Monoclinic Hf5TeSe7 from first principles

This crystal was built from Hf5Te8 (C2/m; itself a constructed crystal) by replacing 87.5% of the Te by Se in an ordered pattern.

How was it computed?
VASP relaxed the cell in r2SCAN, with PBE PAW potentials (Se, Te, Hf_pv), a 450 eV cutoff, Gaussian smearing of 0.1 eV. A copy was also relaxed with PBEsol (GPAW) and the machine-learned potential MACE-MPA-0.

Computing times, on virtual CPUs of a shared Intel Xeon server
Method | k-points | One run
r2SCAN (VASP) | 5×5×5 | not given
PBEsol (GPAW) | 5×5×5 | 3.1 min on 8 CPUs
MACE-MPA-0 | n/a | under 1 s on 1 CPU
One run is the wall time to compute the 13-atom cell from scratch, at fixed geometry with those k-points, plus any analysis of its bands, orbitals and charges, which differs between methods.

The density of states is a broadened average over interpolated bands, and can be 20% or more from the value at the Fermi level itself.

Where are the atoms?
The crystal is monoclinic (Cm). Its primitive cell in extended XYZ format, in Å:
13
Lattice="6.2973 -3.7695 -0.0151 6.2973 3.7695 -0.0151 -6.2405 0 6.5405" pbc="T T T"
Se -1.614 0 2.192
Se 7.897 0 4.323
Se 1.57 0 4.355
Se 7.835 -1.873 1.09
Se -1.496 1.864 5.415
Se -1.496 -1.864 5.415
Se 7.835 1.873 1.09
Te 4.993 0 2.157
Hf 12.576 0 -0.022
Hf 3.148 -1.805 3.274
Hf 3.148 1.805 3.274
Hf 3.128 0 0.02
Hf 3.197 0 6.45

What does the calculation predict?
Formation energy (eV/atom): r2SCAN gives −1.402, PBEsol gives −1.244, MACE-MPA-0 gives −1.231
Volume per atom (Å³): r2SCAN gives 23.83, PBEsol gives 22.96, MACE-MPA-0 gives 24.26
Bulk modulus (GPa): MACE-MPA-0 gives 54
Density of states within 0.4 eV of E_F (states/eV per atom): r2SCAN gives 0.38, PBEsol gives 0.39

It has no band gap in r2SCAN, and the states at the Fermi level are mainly Hf d.

What is known of its stability?
At 0 K, MACE-MPA-0 finds no imaginary vibration in a supercell of 52 atoms. Its r2SCAN energy of mixing from Hf5Te8 and Hf5Se8 in the C2/m structure is +10 meV/atom.